Relaxed crystal structures

As2Se3 (R-3m), relaxed in r2SCAN+D4:
{"group": "R-3m", "cell": {"a": 3.771, "c": 28.267}, "sites": [["As", "6c", 0, 0, 0.3953], ["Se", "3a", 0, 0, 0], ["Se", "6c", 0, 0, 0.22]]}
